Relaxed structures from a DFT study of one NH3 molecule in hydrogenated amorphous silicon nitride (SiN:H) with 20% H (modelled as Si44N62H26)

They can include metastable forms, forms that only their symmetry keeps from distorting, and reference structures, such as a clean host or a free molecule. Many lattices were held, and may come from another functional. Learned potentials proposed many of the starting structures, and made any amorphous part.

A cell of the film with one added NH3 (29 H, 63 N and 44 Si atoms), relaxed in r2SCAN+rVV10:
136
Lattice="11.0636 -0.2972 -0.3035 -0.2843 11.68 0.162 -0.305 0.1654 11.3436" pbc="T T T"
N 9.339 0.932 0.163
Si 2.92 8.097 0.371
N 4.602 8.721 0.381
N 6.301 4.748 0.586
N 1.025 0.404 0.702
N 1.393 5.243 0.72
N 6.465 0.119 0.81
Si 4.862 1.002 0.911
N 10.389 3.436 0.986
Si 0.961 3.627 0.986
Si 1.729 10.704 1.008
Si 6.761 3.103 1.123
H 9.922 4.33 1.073
H 5.548 5.138 1.158
Si 10.51 8.126 1.223
H 9.157 8.662 1.423
Si 9.585 2.044 1.467
N 3.331 11.519 1.465
H 7.068 9.122 1.64
H 8.984 10.568 1.837
N 5.497 2.285 2.05
N 2.353 7.457 1.974
N 0.556 9.684 1.993
N 1.943 2.719 2.114
N 8.17 2.761 2.123
N 10.636 6.641 2.088
Si 4.943 8.765 2.112
Si 1.148 6.186 2.153
Si 1.196 1.164 2.292
N 6.462 9.417 2.421
H 7.701 5.403 2.532
Si 6.797 11.111 2.477
N 8.461 11.126 2.511
N 10.696 1.233 2.573
H 4.968 7.354 2.587
Si 3.272 11.202 3.148
H 3.763 4.288 3.208
N 3.711 9.501 3.181
N 8.372 5.231 3.286
H 7.83 8.216 3.273
Si 2.412 3.717 3.434
Si 9.505 6.506 3.439
Si 9.825 0.108 3.486
N 1.279 5.055 3.506
N 1.594 11.558 3.48
Si 2.646 8.178 3.567
Si 0.602 10.145 3.637
Si 5.832 1.741 3.694
Si 8.469 3.556 3.705
N 6.751 0.257 3.782
N 4.278 0.757 3.839
N 8.689 7.962 3.776
N 10.297 10.353 4.152
H 3.28 7.158 4.431
N 1.246 8.763 4.44
N 7.203 2.811 4.587
N 10.029 3.468 4.58
N 10.553 6.231 4.764
Si 9.143 9.234 4.82
N 9.215 0.802 4.931
N 2.368 2.751 4.868
Si 0.225 5.01 4.926
Si 3.568 1.53 5.128
Si 7.684 -0.017 5.237
H 4.85 3.479 5.28
N 5.018 2.474 5.375
N 7.775 10.008 5.459
Si 9.976 2.15 5.739
Si 0.311 7.914 5.662
H 7.033 9.329 5.699
H 6.838 6.946 5.824
H 5.281 7.437 5.955
N 10.136 8.591 6.059
Si 6.612 2.355 6.162
N 1.261 4.84 6.308
N 6.218 7.58 6.335
Si 1.834 3.246 6.443
N 3.286 0.627 6.546
H -0.127 11.544 6.473
N 6.856 0.633 6.65
H 2.558 11.391 6.694
H 9.024 2.459 6.84
H 1.811 9.995 6.848
N 0.466 2.283 6.868
N 1.383 7.508 6.89
H 6.797 3.31 7.259
H 6.183 7.251 7.303
N 3.264 3.178 7.468
Si 10.142 9.557 7.484
N -0.272 11.426 7.476
Si 1.565 5.976 7.558
H 7.853 9.092 7.688
Si 1.694 8.899 7.822
Si 3.523 1.502 7.983
N 3.273 5.983 8.03
Si 0.542 1.141 8.181
H 4.762 9.72 8.218
Si 6.321 0.061 8.326
N 8.6 9.485 8.256
N 5.159 1.384 8.643
Si 3.693 4.428 8.584
N 3.173 8.716 8.628
H 9.509 1.074 8.752
N 0.309 9.177 8.792
N 5.428 10.099 8.894
N 2.121 1.33 9.019
N 0.681 5.756 9.047
N 10.464 1.116 9.122
H -0.21 6.248 9.081
N 5.276 4.25 9.247
Si 3.646 7.172 9.224
H 3.177 9.444 9.354
N 7.597 0.027 9.53
N 5.295 7.153 9.773
Si 8.219 10.151 9.779
Si 5.334 2.615 9.902
N 2.676 4.214 9.933
H 7.445 5.659 9.883
H 0.136 2.931 10.221
Si 6.015 5.534 10.234
Si 2.38 2.541 10.312
Si 5.532 8.887 10.323
Si 0.035 9.417 10.426
Si 1.701 5.543 10.46
N 9.833 10.357 10.45
N 2.638 6.969 10.606
Si 10.403 0.359 10.702
H 10.57 6.839 10.743
N 7.178 9.134 10.761
N 3.976 2.129 10.93
N 6.725 2.507 10.881
N 10.368 7.815 10.922
Si 7.392 0.901 11.026
N 0.842 2.877 10.962
H 7.674 8.315 11.116
N 1.646 9.677 11.137

A cell of the film with one added NH3 (29 H, 63 N and 44 Si atoms), relaxed in r2SCAN+rVV10:
136
Lattice="11.0636 -0.2972 -0.3035 -0.2843 11.68 0.162 -0.305 0.1654 11.3436" pbc="T T T"
N 9.342 0.928 0.168
Si 2.918 8.1 0.376
N 4.6 8.735 0.385
N 6.27 4.741 0.611
N 1.021 0.41 0.706
N 1.401 5.243 0.73
N 6.468 0.118 0.808
Si 4.867 1 0.913
N 10.388 3.435 0.972
Si 0.964 3.631 0.986
Si 1.728 10.71 1.012
Si 6.759 3.104 1.133
H 9.932 4.331 1.084
H 5.485 5.089 1.168
Si 10.511 8.115 1.213
H 9.155 8.649 1.414
Si 9.586 2.047 1.468
N 3.331 11.526 1.471
H 7.077 9.111 1.675
H 8.987 10.576 1.836
N 2.352 7.464 1.98
N 0.547 9.685 1.987
N 5.498 2.278 2.057
N 1.939 2.722 2.123
N 8.173 2.763 2.129
N 10.636 6.64 2.092
Si 4.938 8.77 2.112
Si 1.151 6.189 2.154
Si 1.193 1.169 2.296
N 6.457 9.422 2.438
Si 6.799 11.117 2.473
N 8.462 11.126 2.515
N 10.693 1.237 2.581
H 7.68 5.412 2.563
H 4.966 7.36 2.585
H 3.76 4.292 3.211
N 3.711 9.507 3.187
Si 3.269 11.206 3.153
N 8.376 5.231 3.292
H 7.835 8.209 3.262
Si 2.408 3.723 3.441
Si 9.507 6.506 3.44
Si 9.826 0.108 3.49
N 1.275 5.061 3.512
N 1.59 11.558 3.478
Si 2.651 8.178 3.575
Si 0.599 10.143 3.63
Si 5.826 1.74 3.7
Si 8.471 3.558 3.71
N 6.749 0.256 3.784
N 8.687 7.962 3.776
N 4.274 0.758 3.851
N 10.297 10.352 4.15
H 3.282 7.161 4.438
N 1.246 8.767 4.438
N 7.211 2.803 4.592
N 10.028 3.475 4.591
N 10.549 6.241 4.774
Si 9.146 9.231 4.814
N 9.225 0.792 4.949
N 2.368 2.761 4.879
Si 0.229 5.019 4.934
Si 3.566 1.54 5.136
Si 7.685 -0.002 5.236
H 6.908 9.429 5.218
H 4.858 3.488 5.276
N 5.02 2.483 5.376
N 7.736 9.991 5.424
Si 9.982 2.156 5.75
Si 0.32 7.925 5.667
N 10.137 8.607 6.061
Si 6.613 2.359 6.165
N 1.259 4.856 6.315
Si 1.838 3.266 6.455
H -0.081 11.561 6.47
N 3.29 0.64 6.557
N 6.86 0.638 6.651
H 2.573 11.399 6.708
H 9.024 2.459 6.848
H 9.154 6.035 6.756
H 1.829 9.997 6.848
N 0.47 2.301 6.881
N 1.391 7.517 6.891
H 6.798 3.313 7.263
N 3.268 3.197 7.48
Si 10.168 9.58 7.485
N -0.243 11.444 7.47
Si 1.562 5.985 7.578
H 7.861 9.279 7.592
H 8.287 5.145 7.838
N 8.974 5.893 7.752
Si 1.705 8.903 7.826
Si 3.53 1.52 7.99
N 3.273 5.994 8.046
H 8.531 6.747 8.092
Si 0.557 1.155 8.189
N 8.611 9.527 8.234
H 4.723 9.749 8.247
Si 6.32 0.071 8.331
N 5.17 1.401 8.641
Si 3.707 4.444 8.601
N 3.175 8.73 8.651
H 9.518 1.099 8.758
N 0.321 9.198 8.792
N 5.429 10.11 8.893
N 2.132 1.345 9.028
H -0.322 5.869 8.976
N 10.473 1.118 9.13
N 0.7 5.748 9.055
N 5.301 4.261 9.248
Si 3.65 7.18 9.235
H 3.136 9.436 9.4
N 7.601 0.038 9.528
N 5.294 7.158 9.798
Si 8.223 10.163 9.772
Si 5.349 2.628 9.907
N 2.728 4.227 9.978
H 7.448 5.672 9.978
H 0.138 2.883 10.233
Si 2.401 2.558 10.323
Si 6.007 5.546 10.265
Si 5.534 8.891 10.325
Si 0.043 9.419 10.425
N 9.835 10.357 10.45
Si 1.702 5.542 10.463
N 2.635 6.975 10.613
Si 10.402 0.353 10.706
H 10.517 6.843 10.659
N 7.184 9.143 10.749
N 3.994 2.123 10.931
N 6.736 2.512 10.89
N 10.384 7.813 10.916
Si 7.397 0.906 11.027
N 0.863 2.893 10.959
H 7.681 8.328 11.112
N 1.649 9.685 11.14

A cell of the film with one added NH3 (29 H, 63 N and 44 Si atoms), relaxed in r2SCAN+rVV10:
136
Lattice="11.0636 -0.2972 -0.3035 -0.2843 11.68 0.162 -0.305 0.1654 11.3436" pbc="T T T"
N 9.355 0.957 0.153
Si 2.918 8.101 0.379
N 4.601 8.732 0.393
N 6.281 4.749 0.617
N 1.047 0.408 0.71
N 1.414 5.225 0.732
N 6.473 0.121 0.806
Si 4.868 0.992 0.921
N 10.374 3.449 0.96
Si 0.958 3.62 0.99
Si 1.738 10.701 1.019
Si 6.756 3.106 1.141
H 5.526 5.125 1.197
Si 10.52 8.106 1.205
H 9.975 4.335 1.251
H 9.164 8.64 1.411
Si 9.588 2.049 1.472
N 3.343 11.512 1.485
H 7.072 9.111 1.671
H 8.985 10.576 1.815
N 2.355 7.457 1.981
N 0.555 9.678 1.987
N 5.496 2.277 2.061
N 1.94 2.712 2.116
N 8.172 2.756 2.134
N 10.639 6.632 2.085
Si 4.939 8.765 2.121
Si 1.154 6.182 2.152
Si 1.198 1.157 2.303
N 6.457 9.422 2.438
H 7.727 5.39 2.509
Si 6.8 11.116 2.469
N 8.463 11.13 2.493
N 10.696 1.232 2.58
H 4.972 7.355 2.593
H 3.757 4.291 3.197
N 3.712 9.496 3.201
Si 3.273 11.197 3.166
N 8.393 5.22 3.267
H 7.838 8.202 3.253
Si 2.408 3.72 3.435
Si 9.511 6.503 3.439
Si 9.823 0.097 3.479
N 1.27 5.05 3.512
N 1.592 11.55 3.489
Si 2.648 8.169 3.581
Si 0.598 10.133 3.631
Si 5.826 1.739 3.704
Si 8.469 3.554 3.713
N 6.75 0.254 3.781
N 8.687 7.955 3.771
N 4.275 0.755 3.86
N 10.29 10.341 4.141
H 3.275 7.146 4.441
N 1.242 8.758 4.441
N 7.206 2.802 4.594
N 10.028 3.466 4.588
N 10.552 6.237 4.77
Si 9.142 9.22 4.814
N 9.222 0.783 4.935
N 2.372 2.767 4.878
Si 0.223 5.016 4.939
Si 3.566 1.54 5.141
Si 7.683 -0.009 5.234
H 6.906 9.418 5.241
H 4.847 3.487 5.298
N 5.017 2.482 5.387
N 7.734 9.987 5.419
Si 9.986 2.141 5.734
Si 0.313 7.918 5.673
N 10.132 8.602 6.062
Si 6.611 2.356 6.168
N 1.243 4.856 6.332
H -0.084 11.549 6.437
Si 1.837 3.27 6.454
N 3.286 0.641 6.56
N 6.86 0.635 6.652
H 2.561 11.403 6.713
H 9.015 2.424 6.823
H 1.84 9.997 6.833
N 0.472 2.297 6.87
N 1.393 7.522 6.895
H 6.796 3.31 7.264
N -0.24 11.438 7.438
N 3.261 3.197 7.484
Si 10.166 9.58 7.479
Si 1.535 5.994 7.596
H 7.873 9.198 7.651
Si 1.707 8.913 7.821
Si 3.53 1.52 7.992
N 3.251 5.99 8.068
Si 0.564 1.139 8.167
N 8.619 9.549 8.245
Si 6.322 0.072 8.337
H 4.713 9.76 8.261
H 8.438 4.34 8.488
N 5.168 1.406 8.646
Si 3.678 4.437 8.618
H 9.533 0.85 8.693
N 3.172 8.737 8.653
H 9.434 3.067 8.781
N 0.331 9.226 8.79
N 5.424 10.117 8.904
N 2.128 1.333 9.026
N 9.239 4.037 9.039
N 10.455 1.082 9.082
H -0.275 5.359 9.075
N 0.677 5.784 9.078
Si 3.647 7.187 9.234
N 5.27 4.267 9.274
H 3.127 9.437 9.406
N 7.604 0.043 9.533
N 5.285 7.168 9.802
Si 8.236 10.171 9.788
Si 5.332 2.628 9.919
H 8.931 4 10.012
N 2.682 4.193 9.985
H 7.422 5.715 9.954
H 0.205 3.139 10.178
Si 2.376 2.524 10.336
Si 5.991 5.559 10.269
Si 5.534 8.898 10.33
Si 0.046 9.439 10.424
Si 1.707 5.552 10.467
N 9.844 10.381 10.465
H 10.48 6.863 10.589
N 2.636 6.977 10.612
Si 10.433 0.397 10.696
N 7.186 9.148 10.754
N 3.977 2.108 10.941
N 6.725 2.519 10.896
N 10.408 7.821 10.91
Si 7.404 0.916 11.028
N 0.796 2.842 10.958
H 7.68 8.329 11.112
N 1.659 9.688 11.14

A cell of the film with one added NH3 (29 H, 63 N and 44 Si atoms), relaxed in r2SCAN+rVV10:
136
Lattice="11.0636 -0.2972 -0.3035 -0.2843 11.68 0.162 -0.305 0.1654 11.3436" pbc="T T T"
N 9.364 0.946 0.077
Si 2.933 8.139 0.272
N 4.62 8.758 0.285
N 6.334 4.778 0.489
N 1.041 0.457 0.603
N 1.447 5.267 0.649
N 6.492 0.149 0.717
Si 4.898 1.038 0.82
N 10.427 3.45 0.872
Si 1.003 3.654 0.888
H 9.951 4.342 0.908
Si 1.753 10.755 0.912
Si 6.796 3.136 1.031
H 5.56 5.15 1.048
Si 10.543 8.141 1.113
H 9.184 8.67 1.309
Si 9.614 2.071 1.373
N 3.354 11.567 1.371
H 7.093 9.149 1.572
H 9.003 10.593 1.753
N 2.375 7.5 1.878
N 0.571 9.722 1.885
N 5.535 2.319 1.96
N 1.961 2.748 2.033
N 8.207 2.797 2.027
N 10.664 6.668 1.996
Si 4.956 8.807 2.013
Si 1.18 6.218 2.065
Si 1.214 1.2 2.204
N 6.476 9.454 2.341
H 7.759 5.414 2.413
Si 6.819 11.151 2.386
N 8.481 11.153 2.425
N 10.714 1.264 2.488
H 4.986 7.395 2.493
H 3.782 4.316 3.067
N 3.732 9.545 3.087
Si 3.291 11.249 3.055
N 8.404 5.258 3.193
H 7.87 8.242 3.154
Si 2.441 3.757 3.344
Si 9.536 6.534 3.347
Si 9.849 0.134 3.398
N 1.31 5.096 3.426
N 1.61 11.588 3.376
Si 2.666 8.222 3.469
Si 0.62 10.174 3.531
Si 5.854 1.787 3.616
Si 8.508 3.583 3.614
N 6.771 0.291 3.695
N 4.294 0.801 3.746
N 8.713 7.99 3.679
N 10.32 10.379 4.053
H 3.293 7.204 4.334
N 1.265 8.797 4.34
H 5.092 5.863 4.404
N 7.264 2.822 4.498
N 10.066 3.498 4.495
N 10.579 6.269 4.679
Si 9.17 9.258 4.72
N 2.402 2.805 4.787
Si 0.255 5.048 4.841
N 9.258 0.815 4.86
Si 3.617 1.597 5.042
Si 7.712 0.026 5.144
H 6.931 9.459 5.119
H 4.969 3.578 5.214
N 5.067 2.525 5.261
N 5.265 5.423 5.309
N 7.76 10.019 5.324
H 6.253 5.577 5.515
Si 0.34 7.953 5.574
Si 10.014 2.182 5.655
H 4.716 5.941 5.998
N 10.163 8.639 5.967
Si 6.641 2.389 6.066
N 1.274 4.884 6.235
Si 1.873 3.296 6.362
H -0.078 11.602 6.388
N 3.325 0.685 6.455
N 6.897 0.663 6.561
H 2.596 11.45 6.594
H 1.855 10.035 6.744
N 0.503 2.331 6.794
H 9.063 2.486 6.758
N 1.423 7.551 6.796
H 6.841 3.335 7.165
N 3.296 3.231 7.394
Si 10.189 9.605 7.393
N -0.224 11.476 7.389
Si 1.585 6.019 7.48
H 7.894 9.218 7.532
Si 1.735 8.944 7.724
Si 3.566 1.551 7.894
N 3.297 6.03 7.949
Si 0.593 1.184 8.101
N 8.635 9.552 8.141
H 4.763 9.776 8.143
Si 6.356 0.1 8.229
N 5.205 1.429 8.542
Si 3.752 4.477 8.505
N 3.209 8.768 8.542
H 9.556 1.171 8.683
N 0.354 9.232 8.694
N 5.462 10.137 8.796
N 2.169 1.376 8.937
H -0.201 5.348 8.918
N 0.723 5.769 8.971
N 10.51 1.153 9.055
N 5.353 4.291 9.13
Si 3.673 7.219 9.138
H 3.183 9.483 9.282
N 7.63 0.063 9.436
N 5.315 7.187 9.698
Si 8.243 10.184 9.674
Si 5.393 2.658 9.801
H 7.491 5.731 9.812
N 2.813 4.272 9.908
Si 6.058 5.578 10.139
Si 2.454 2.598 10.224
H 0.149 2.76 10.181
Si 5.56 8.919 10.226
Si 0.074 9.447 10.326
Si 1.751 5.552 10.385
N 9.857 10.375 10.351
H 10.57 6.873 10.545
N 2.63 7.021 10.493
Si 10.412 0.358 10.62
N 7.207 9.168 10.658
N 4.041 2.154 10.83
N 6.776 2.541 10.79
N 0.921 2.976 10.829
N 10.43 7.837 10.82
Si 7.42 0.929 10.934
H 7.703 8.352 11.02
N 1.676 9.729 11.041

A cell of the film with one added NH3 (29 H, 63 N and 44 Si atoms), relaxed in r2SCAN+rVV10:
136
Lattice="11.0636 -0.2972 -0.3035 -0.2843 11.68 0.162 -0.305 0.1654 11.3436" pbc="T T T"
H 7.887 8.466 0.107
N 9.311 0.896 0.184
Si 2.886 8.106 0.395
N 4.568 8.737 0.413
N 6.158 4.624 0.548
N 0.993 0.422 0.725
N 6.442 0.114 0.814
N 1.391 5.234 0.768
H 6.365 7.044 0.83
Si 4.846 0.99 0.925
N 10.352 3.409 0.934
H 7.869 6.458 0.906
Si 0.942 3.621 1
Si 1.715 10.723 1.022
Si 6.726 3.057 1.129
H 5.362 4.951 1.1
H 9.933 4.304 1.157
Si 10.525 8.142 1.243
N 7.221 7.086 1.384
Si 9.553 2.027 1.47
H 9.203 8.731 1.463
N 3.298 11.537 1.499
H 7.027 8.993 1.94
H 8.944 10.564 1.859
N 2.325 7.465 2.002
N 0.572 9.702 2.017
N 5.47 2.261 2.071
N 8.147 2.745 2.139
N 10.622 6.654 2.11
N 1.905 2.72 2.151
Si 1.132 6.189 2.182
H 6.945 6.624 2.25
Si 4.867 8.823 2.157
Si 1.155 1.172 2.326
H 7.983 5.19 2.347
Si 6.762 11.135 2.494
N 8.424 11.119 2.537
N 10.651 1.236 2.597
H 4.877 7.415 2.634
N 6.357 9.477 2.553
H 3.723 4.294 3.23
H 7.879 8.189 3.249
N 3.632 9.535 3.219
Si 3.222 11.232 3.186
N 8.447 5.174 3.251
Si 9.79 0.102 3.509
Si 2.373 3.723 3.466
N 1.236 5.055 3.539
Si 9.514 6.502 3.465
N 1.552 11.587 3.528
Si 2.605 8.187 3.599
Si 5.798 1.751 3.722
Si 8.47 3.518 3.739
Si 0.579 10.155 3.663
N 6.727 0.282 3.803
N 8.681 7.943 3.823
N 4.246 0.775 3.876
N 10.263 10.348 4.165
H 3.245 7.173 4.46
N 1.202 8.765 4.467
N 7.183 2.814 4.612
N 10.014 3.443 4.636
N 10.53 6.23 4.808
Si 9.12 9.228 4.845
N 2.337 2.768 4.907
N 9.199 0.782 4.974
Si 0.194 5.007 4.968
Si 7.653 -0.008 5.249
Si 3.54 1.551 5.163
H 6.878 9.439 5.155
H 4.829 3.501 5.313
N 4.993 2.495 5.406
N 7.698 9.985 5.427
Si 0.286 7.919 5.7
Si 9.96 2.13 5.791
N 10.115 8.611 6.088
Si 6.59 2.362 6.186
N 1.22 4.848 6.353
Si 1.807 3.26 6.484
H -0.103 11.567 6.508
N 3.258 0.642 6.575
N 6.828 0.636 6.656
H 2.534 11.405 6.721
N 0.447 2.292 6.921
H 9.002 2.426 6.891
N 1.367 7.514 6.918
H 1.811 9.995 6.865
H 6.796 3.308 7.283
N 3.23 3.194 7.508
Si 10.146 9.575 7.51
N -0.259 11.441 7.508
Si 1.534 5.984 7.6
H 7.851 9.197 7.623
Si 1.687 8.904 7.845
Si 3.507 1.513 8.01
N 3.238 5.993 8.075
Si 0.545 1.148 8.226
N 8.587 9.538 8.234
H 4.718 9.744 8.237
Si 6.303 0.073 8.325
N 5.147 1.392 8.643
Si 3.69 4.44 8.614
N 3.158 8.73 8.668
H 9.506 1.143 8.807
N 0.303 9.192 8.811
N 5.412 10.109 8.891
N 2.118 1.341 9.059
H -0.296 5.452 9.066
N 0.681 5.728 9.091
N 10.463 1.122 9.174
N 5.299 4.236 9.201
Si 3.623 7.181 9.26
H 3.127 9.443 9.41
N 7.595 0.063 9.503
N 5.264 7.148 9.828
Si 8.196 10.173 9.762
Si 5.342 2.615 9.905
N 2.769 4.236 10.032
H 7.422 5.657 9.993
Si 5.971 5.506 10.233
Si 2.406 2.562 10.345
H 0.106 2.739 10.289
Si 5.513 8.919 10.335
Si 0.025 9.415 10.441
Si 1.704 5.518 10.506
N 9.81 10.345 10.455
N 2.589 6.983 10.625
Si 10.368 0.322 10.735
H 10.545 6.846 10.709
N 7.141 9.22 10.749
N 3.992 2.106 10.937
N 6.731 2.488 10.883
N 0.873 2.937 10.95
Si 7.371 0.882 11.021
N 10.387 7.815 10.954
N 1.631 9.699 11.15
